Relaxed structures: Pm-3m NiAl(110) on I-42d AgAlS2(103)

10 cells of NiAl(110) on 2 of AgAlS2(103), with [001] along [010]; the film is strained by −0.1% and −1.2% in the plane and +0.3% along its normal. The learned potential PET-MAD placed the film on the substrate, for up to three pairs of terminations. DFT then relaxed up to 6 Å on each side of the interface, with the rest of the substrate held and the rest of the film rigid, and the same atoms of each slab alone.

The interface (28 Ag, 88 Al, 60 Ni and 56 S atoms), relaxed in r2SCAN+rVV10:
232
Lattice="5.7075 0 0 0 19.9703 0 0 0 44.8" pbc="T T F"
S 4.802 2.628 6.549
S 1.948 12.613 6.549
S 1.417 8.482 6.98
S 4.27 18.467 6.98
Ag 3.002 3.987 7.215
Ag 0.149 13.972 7.215
Ag 3.39 0.79 7.524
Ag 0.536 10.775 7.524
S 1.149 4.982 8.336
Al 0.466 7.095 8.268
S 4.003 14.967 8.336
Al 3.32 17.081 8.268
Al 5.658 3.003 8.525
Al 2.804 12.988 8.525
S 1.4 1.317 9.079
Ag 2.614 9.203 9.08
S 4.254 11.303 9.079
Ag 5.467 19.189 9.08
S 4.513 7.44 9.712
S 1.659 17.425 9.712
Ag 2.955 5.45 10.13
Ag 0.101 15.435 10.13
S 4.313 3.328 10.346
S 1.46 13.314 10.346
Al 2.821 1.688 10.792
Al 5.675 11.673 10.792
S 1.21 9.811 11.174
S 4.064 19.797 11.174
Al 0 7.956 11.565
Al 2.854 17.941 11.565
S 1.427 6.265 12.046
S 4.281 16.25 12.046
Ag 0 4.165 12.284
Ag 2.854 14.15 12.284
S 1.679 2.28 12.651
S 4.532 12.265 12.651
Ag 0 0.396 13.018
Ag 2.854 10.381 13.018
S 4.281 8.281 13.256
S 1.427 18.266 13.256
Al 2.854 6.612 13.753
Al 0 16.597 13.753
S 4.029 4.727 14.12
S 1.175 14.712 14.12
Al 2.854 2.843 14.487
Al 0 12.828 14.487
S 4.281 1.174 14.984
S 1.427 11.159 14.984
Ag 0 9.059 15.221
Ag 2.854 19.044 15.221
S 1.679 7.174 15.588
S 4.532 17.159 15.588
Ag 0 5.289 15.956
Ag 2.854 15.275 15.956
S 1.427 3.189 16.193
S 4.281 13.174 16.193
Al 0 1.52 16.69
Al 2.854 11.505 16.69
S 4.029 9.621 17.057
S 1.175 19.606 17.057
Al 2.854 7.736 17.424
Al 0 17.721 17.424
S 4.281 6.067 17.921
S 1.427 16.052 17.921
Ag 2.854 3.967 18.159
Ag 0 13.952 18.159
S 4.532 2.083 18.526
S 1.679 12.068 18.526
Ag 2.854 0.198 18.893
Ag 0 10.183 18.893
S 1.427 8.083 19.131
S 4.281 18.068 19.131
Al 0 6.414 19.627
Al 2.854 16.399 19.627
S 1.175 4.529 19.995
S 4.029 14.514 19.995
Al 0 2.645 20.362
Al 2.854 12.63 20.362
S 1.427 0.976 20.858
S 4.281 10.961 20.858
Ag 0.221 18.722 20.982
Ag 2.779 8.852 21.195
S 4.588 7.026 21.495
S 1.709 16.805 21.548
Ag 2.8 5.275 21.821
S 4.215 3.1 21.965
Ag 5.539 14.989 22.005
S 1.452 12.972 22.111
Al 2.893 1.379 22.46
Al 0.049 11.238 22.573
S 4.021 19.434 22.602
S 1.209 9.405 23.098
Al 2.889 17.623 23.301
Al 0.033 7.508 23.399
Ag 0.048 3.885 23.786
Ag 3.225 13.882 23.804
S 1.488 5.854 23.901
S 4.448 16.16 23.986
S 1.475 1.827 24.124
Ag 0.025 19.731 24.293
S 4.616 11.867 24.487
S 4.277 7.535 25.132
S 1.746 18.2 25.148
S 1.374 14.746 25.454
S 4.012 3.932 25.601
Al 2.808 5.891 25.774
Al 0.137 16.727 25.766
Al 2.631 2.15 25.949
Ag 4.072 9.886 26.017
Al 5.669 13.113 26.052
S 4.396 0.72 26.339
S 1.306 9.421 26.528
Al 1.315 15.254 27.917
Al 4.19 3.511 27.978
Al 1.311 7.433 27.981
Al 4.181 7.393 27.995
Al 4.176 15.299 28.041
Al 4.168 19.163 28.019
Ni 5.587 1.399 28.133
Al 1.329 3.398 28.083
Al 1.308 11.383 28.059
Ni 5.594 17.232 28.113
Al 1.3 19.278 28.06
Ni 2.724 1.369 28.152
Ni 5.672 5.436 28.245
Ni 2.649 5.512 28.157
Al 4.148 11.374 28.168
Ni 2.704 17.272 28.22
Ni 2.749 9.384 28.276
Ni 5.571 9.386 28.269
Ni 2.756 13.325 28.278
Ni 5.546 13.288 28.285
Al 1.308 1.375 30.114
Al 4.177 1.364 30.123
Ni 2.778 3.4 30.061
Ni 5.578 3.373 30.058
Al 4.157 5.403 30.108
Ni 2.719 7.394 30.123
Ni 5.61 7.378 30.103
Ni 2.719 15.327 30.086
Ni 5.604 15.315 30.074
Al 1.291 17.326 30.13
Al 4.17 17.306 30.134
Ni 2.753 19.34 30.059
Ni 5.572 19.317 30.06
Al 1.324 5.373 30.18
Al 1.303 9.371 30.21
Al 4.166 9.359 30.196
Ni 2.712 11.348 30.175
Ni 5.599 11.362 30.163
Al 1.313 13.344 30.186
Al 4.146 13.347 30.218
Al 1.315 3.364 32.134
Al 4.168 3.366 32.139
Ni 5.588 5.365 32.149
Ni 2.739 17.345 32.142
Al 1.31 19.344 32.128
Al 4.165 19.344 32.139
Ni 2.736 1.368 32.168
Ni 5.596 1.37 32.173
Ni 2.745 5.368 32.174
Al 1.307 7.357 32.171
Al 4.169 7.357 32.154
Ni 2.737 9.346 32.19
Ni 5.59 9.362 32.197
Al 1.305 11.356 32.195
Al 4.164 11.354 32.185
Ni 2.734 13.348 32.191
Ni 5.589 13.361 32.19
Al 1.306 15.355 32.154
Al 4.165 15.351 32.153
Ni 5.587 17.35 32.176
Al 1.31 1.369 34.195
Al 4.164 1.369 34.195
Ni 2.737 3.366 34.203
Ni 5.591 3.366 34.203
Al 1.31 5.363 34.195
Al 4.164 5.363 34.195
Ni 2.737 7.36 34.203
Ni 5.591 7.36 34.203
Al 1.31 9.357 34.195
Al 4.164 9.357 34.195
Ni 2.737 11.354 34.203
Ni 5.591 11.354 34.203
Al 1.31 13.351 34.195
Al 4.164 13.351 34.195
Ni 2.737 15.348 34.203
Ni 5.591 15.348 34.203
Al 1.31 17.345 34.195
Al 4.164 17.345 34.195
Ni 2.737 19.342 34.203
Ni 5.591 19.342 34.203
Ni 2.736 1.369 36.175
Ni 5.59 1.369 36.175
Al 1.309 3.366 36.229
Al 4.163 3.366 36.229
Ni 2.736 5.363 36.175
Ni 5.59 5.363 36.175
Al 1.309 7.36 36.229
Al 4.163 7.36 36.229
Ni 2.736 9.357 36.175
Ni 5.59 9.357 36.175
Al 1.309 11.354 36.229
Al 4.163 11.354 36.229
Ni 2.736 13.351 36.175
Ni 5.59 13.351 36.175
Al 1.309 15.349 36.229
Al 4.163 15.349 36.229
Ni 2.736 17.345 36.175
Ni 5.59 17.345 36.175
Al 1.309 19.343 36.229
Al 4.163 19.343 36.229
Ni 2.737 3.368 38.154
Ni 5.591 3.368 38.154
Ni 2.737 7.362 38.154
Ni 5.591 7.362 38.154
Ni 2.737 11.357 38.154
Ni 5.591 11.357 38.154
Ni 2.737 15.351 38.154
Ni 5.591 15.351 38.154
Ni 2.737 19.345 38.154
Ni 5.591 19.345 38.154
Al 1.31 1.373 38.303
Al 4.164 1.373 38.303
Al 1.31 5.367 38.303
Al 4.164 5.367 38.303
Al 1.31 9.361 38.303
Al 4.164 9.361 38.303
Al 1.31 13.355 38.303
Al 4.164 13.355 38.303
Al 1.31 17.349 38.303
Al 4.164 17.349 38.303

The strained slab of Pm-3m NiAl(110) alone (60 Al and 60 Ni atoms), relaxed in r2SCAN+rVV10:
120
Lattice="5.7075 0 0 0 19.9703 0 0 0 24" pbc="T T F"
Al 1.311 3.373 6.827
Al 4.165 3.373 6.827
Al 1.311 7.367 6.827
Al 4.165 7.367 6.827
Al 1.311 11.361 6.827
Al 4.165 11.361 6.827
Al 1.311 15.355 6.827
Al 4.165 15.355 6.827
Al 1.311 19.349 6.827
Al 4.165 19.349 6.827
Ni 2.738 1.376 7.036
Ni 5.592 1.376 7.036
Ni 2.738 5.37 7.036
Ni 5.592 5.37 7.036
Ni 2.738 9.364 7.036
Ni 5.592 9.364 7.036
Ni 2.738 13.358 7.036
Ni 5.592 13.358 7.036
Ni 2.738 17.352 7.036
Ni 5.592 17.352 7.036
Al 1.311 1.375 8.944
Al 4.165 1.375 8.944
Al 1.311 5.369 8.944
Al 4.165 5.369 8.944
Al 1.311 9.364 8.944
Al 4.165 9.364 8.944
Al 1.311 13.357 8.944
Al 4.165 13.357 8.944
Al 1.311 17.352 8.944
Al 4.165 17.352 8.944
Ni 2.738 3.373 8.962
Ni 5.592 3.373 8.962
Ni 2.738 7.367 8.962
Ni 5.592 7.367 8.962
Ni 2.738 11.361 8.962
Ni 5.592 11.361 8.962
Ni 2.738 15.355 8.962
Ni 5.592 15.355 8.962
Ni 2.738 19.349 8.962
Ni 5.592 19.349 8.962
Ni 2.738 1.375 10.967
Ni 5.592 1.375 10.967
Al 1.311 3.372 10.978
Al 4.165 3.372 10.978
Ni 2.738 5.369 10.967
Ni 5.592 5.369 10.967
Al 1.311 7.367 10.978
Al 4.165 7.367 10.978
Ni 2.738 9.363 10.967
Ni 5.592 9.363 10.967
Al 1.311 11.361 10.978
Al 4.165 11.361 10.978
Ni 2.738 13.357 10.967
Ni 5.592 13.357 10.967
Al 1.311 15.355 10.978
Al 4.165 15.355 10.978
Ni 2.738 17.352 10.967
Ni 5.592 17.352 10.967
Al 1.311 19.349 10.978
Al 4.165 19.349 10.978
Al 1.311 1.375 13.004
Al 4.165 1.375 13.004
Ni 2.738 3.372 13.012
Ni 5.592 3.372 13.012
Al 1.311 5.37 13.004
Al 4.165 5.37 13.004
Ni 2.738 7.367 13.012
Ni 5.592 7.367 13.012
Al 1.311 9.364 13.004
Al 4.165 9.364 13.004
Ni 2.738 11.361 13.012
Ni 5.592 11.361 13.012
Al 1.311 13.358 13.004
Al 4.165 13.358 13.004
Ni 2.738 15.355 13.012
Ni 5.592 15.355 13.012
Al 1.311 17.352 13.004
Al 4.165 17.352 13.004
Ni 2.738 19.349 13.012
Ni 5.592 19.349 13.012
Ni 2.737 1.375 14.985
Ni 5.591 1.375 14.985
Al 1.31 3.373 15.039
Al 4.164 3.373 15.039
Ni 2.737 5.369 14.985
Ni 5.591 5.369 14.985
Al 1.31 7.367 15.039
Al 4.164 7.367 15.039
Ni 2.737 9.363 14.985
Ni 5.591 9.363 14.985
Al 1.31 11.361 15.039
Al 4.164 11.361 15.039
Ni 2.737 13.357 14.985
Ni 5.591 13.357 14.985
Al 1.31 15.355 15.039
Al 4.164 15.355 15.039
Ni 2.737 17.351 14.985
Ni 5.591 17.351 14.985
Al 1.31 19.349 15.039
Al 4.164 19.349 15.039
Ni 2.738 3.375 16.964
Ni 5.592 3.375 16.964
Ni 2.738 7.369 16.964
Ni 5.592 7.369 16.964
Ni 2.738 11.363 16.964
Ni 5.592 11.363 16.964
Ni 2.738 15.357 16.964
Ni 5.592 15.357 16.964
Ni 2.738 19.351 16.964
Ni 5.592 19.351 16.964
Al 1.311 1.379 17.113
Al 4.165 1.379 17.113
Al 1.311 5.373 17.113
Al 4.165 5.373 17.113
Al 1.311 9.367 17.113
Al 4.165 9.367 17.113
Al 1.311 13.361 17.113
Al 4.165 13.361 17.113
Al 1.311 17.355 17.113
Al 4.165 17.355 17.113

The interface (28 Ag, 88 Al, 60 Ni and 56 S atoms), relaxed in r2SCAN+rVV10:
232
Lattice="5.7075 0 0 0 19.9703 0 0 0 46.08" pbc="T T F"
S 1.427 3.585 7
S 4.281 13.57 7
S 1.149 0.005 8.005
S 4.002 9.991 8.005
Al 0.502 2.16 8.213
Al 3.356 12.145 8.213
Ag 2.536 4.278 9.049
Ag 5.39 14.263 9.049
S 4.2 6.455 9.14
S 1.346 16.441 9.14
Al 3.166 8.375 9.232
Al 0.312 18.36 9.232
S 4.541 2.518 9.687
S 1.688 12.503 9.687
Ag 2.708 0.746 9.894
Ag 5.562 10.731 9.894
S 1.262 8.58 10.326
S 4.116 18.565 10.326
Al 5.674 6.737 10.788
Al 2.821 16.722 10.788
S 1.216 4.922 11.188
S 4.07 14.907 11.188
Al 5.685 3.061 11.532
Al 2.831 13.046 11.532
S 1.419 1.375 12.024
S 4.273 11.361 12.024
Ag 2.852 9.237 12.215
Ag 5.705 19.222 12.215
S 4.525 7.368 12.65
S 1.671 17.353 12.65
Ag 2.854 5.487 13.015
Ag 0 15.473 13.015
S 4.281 3.387 13.253
S 1.427 13.372 13.253
Al 2.854 1.718 13.749
Al 0 11.703 13.749
S 1.175 9.819 14.117
S 4.029 19.804 14.117
Al 0 7.934 14.484
Al 2.854 17.919 14.484
S 1.427 6.265 14.98
S 4.281 16.25 14.98
Ag 0 4.165 15.218
Ag 2.854 14.15 15.218
S 1.679 2.28 15.585
S 4.532 12.265 15.585
Ag 0 0.396 15.952
Ag 2.854 10.381 15.952
S 4.281 8.281 16.19
S 1.427 18.266 16.19
Al 2.854 6.612 16.687
Al 0 16.597 16.687
S 4.029 4.727 17.054
S 1.175 14.712 17.054
Al 2.854 2.843 17.421
Al 0 12.828 17.421
S 4.281 1.174 17.918
S 1.427 11.159 17.918
Ag 0 9.059 18.155
Ag 2.854 19.044 18.155
S 1.679 7.174 18.523
S 4.532 17.159 18.523
Ag 0 5.289 18.89
Ag 2.854 15.275 18.89
S 1.427 3.189 19.128
S 4.281 13.174 19.128
Al 0 1.52 19.624
Al 2.854 11.505 19.624
S 4.029 9.621 19.991
S 1.175 19.606 19.991
Al 2.854 7.736 20.359
Al 0 17.721 20.359
S 4.281 6.067 20.855
S 1.427 16.052 20.855
Ag 2.854 3.967 21.093
Ag 0 13.952 21.093
S 4.532 2.083 21.46
S 1.679 12.068 21.46
Ag 2.854 0.198 21.827
Ag 0 10.183 21.827
S 1.427 8.083 22.065
S 4.281 18.068 22.065
Al 5.653 6.468 22.624
Al 2.816 16.41 22.655
S 1.241 4.634 22.887
S 4.067 14.536 22.983
Al 0.097 2.748 23.159
Al 2.894 12.636 23.245
S 4.171 10.842 23.677
S 1.407 1.049 23.778
Ag 0.285 18.693 23.89
Ag 2.804 8.703 24.173
S 4.524 6.915 24.558
S 1.727 16.828 24.635
S 4.388 3.166 24.804
Ag 2.736 5.193 24.841
S 1.394 12.873 24.886
Ag 5.584 15.057 24.999
Al 3.036 1.456 25.26
Al 5.683 11.157 25.289
S 3.889 19.384 25.296
S 0.885 9.171 25.751
Al 2.629 17.999 26.61
Al 5.402 7.234 26.729
Ag 0.051 19.216 26.848
Ag 5.691 2.857 26.901
S 1.32 5.614 26.868
Ag 2.617 10.459 26.916
Ag 2.149 14.287 26.856
S 4.267 16.13 26.928
S 4.56 12.123 26.969
S 2.626 2.362 27.296
Al 5.609 4.853 28.831
Al 2.81 4.994 28.844
Al 5.66 16.807 28.791
Ni 1.5 18.685 28.792
Al 2.771 0.734 28.936
Ni 4.305 6.949 28.908
Al 2.805 8.841 28.944
Al 5.649 8.923 28.95
Al 0.01 12.885 28.867
Al 5.633 0.835 28.969
Ni 4.104 2.91 28.992
Ni 1.331 6.901 28.95
Ni 4.232 10.893 28.969
Al 2.704 12.843 28.992
Ni 4.186 14.839 29.021
Al 2.784 16.745 28.999
Ni 1.369 2.849 29.096
Ni 4.192 18.807 29.077
Ni 1.364 10.85 29.194
Ni 1.334 14.849 29.192
Ni 1.358 4.858 30.86
Ni 4.2 4.859 30.909
Al 2.793 6.859 30.931
Ni 4.214 12.86 30.89
Ni 4.238 16.862 30.945
Al 5.67 18.833 30.94
Ni 1.361 0.859 30.951
Ni 4.199 0.855 30.963
Al 2.778 2.856 31.029
Al 5.614 2.862 30.974
Al 5.64 6.848 30.952
Ni 1.362 8.842 30.983
Ni 4.214 8.852 30.968
Al 2.815 10.849 31.023
Al 5.607 10.858 31.019
Al 2.799 14.84 31.041
Al 5.598 14.845 31.019
Ni 1.327 16.833 30.952
Al 2.763 18.816 30.978
Ni 1.335 12.835 31.058
Al 2.775 0.862 33.004
Al 5.638 0.864 32.994
Ni 4.211 2.849 33.026
Ni 1.347 2.88 33.034
Al 2.779 4.859 32.974
Al 5.636 4.858 32.969
Ni 4.207 6.829 33.009
Ni 1.356 6.85 32.977
Al 2.784 8.834 33.003
Al 5.636 8.834 33.003
Ni 4.208 10.816 33.036
Ni 1.353 10.859 33.019
Al 2.799 12.838 33.013
Al 5.611 12.841 33.02
Ni 1.352 14.831 33.028
Ni 4.203 14.846 33.025
Al 2.78 16.843 33
Al 5.635 16.843 33.009
Ni 1.348 18.84 32.985
Ni 4.212 18.835 32.98
Ni 1.354 0.862 35.043
Ni 4.207 0.862 35.043
Al 2.78 2.859 35.035
Al 5.633 2.859 35.035
Ni 1.354 4.856 35.043
Ni 4.207 4.856 35.043
Al 2.78 6.853 35.035
Al 5.633 6.853 35.035
Ni 1.354 8.85 35.043
Ni 4.207 8.85 35.043
Al 2.78 10.847 35.035
Al 5.633 10.847 35.035
Ni 1.354 12.844 35.043
Ni 4.207 12.844 35.043
Al 2.78 14.841 35.035
Al 5.633 14.841 35.035
Ni 1.354 16.838 35.043
Ni 4.207 16.838 35.043
Al 2.78 18.835 35.035
Al 5.633 18.835 35.035
Ni 1.353 2.858 37.015
Ni 4.206 2.858 37.015
Ni 1.353 6.853 37.015
Ni 4.206 6.853 37.015
Ni 1.353 10.847 37.015
Ni 4.206 10.847 37.015
Ni 1.353 14.841 37.015
Ni 4.206 14.841 37.015
Ni 1.353 18.835 37.015
Ni 4.206 18.835 37.015
Al 2.779 0.862 37.069
Al 5.633 0.862 37.069
Al 2.779 4.856 37.069
Al 5.633 4.856 37.069
Al 2.779 8.85 37.069
Al 5.633 8.85 37.069
Al 2.779 12.844 37.069
Al 5.633 12.844 37.069
Al 2.779 16.838 37.069
Al 5.633 16.838 37.069
Ni 1.353 0.864 38.994
Ni 4.207 0.864 38.994
Ni 1.353 4.858 38.994
Ni 4.207 4.858 38.994
Ni 1.353 8.852 38.994
Ni 4.207 8.852 38.994
Ni 1.353 12.846 38.994
Ni 4.207 12.846 38.994
Ni 1.353 16.84 38.994
Ni 4.207 16.84 38.994
Al 2.78 2.862 39.143
Al 5.634 2.862 39.143
Al 2.78 6.856 39.143
Al 5.634 6.856 39.143
Al 2.78 10.85 39.143
Al 5.634 10.85 39.143
Al 2.78 14.844 39.143
Al 5.634 14.844 39.143
Al 2.78 18.838 39.143
Al 5.634 18.838 39.143
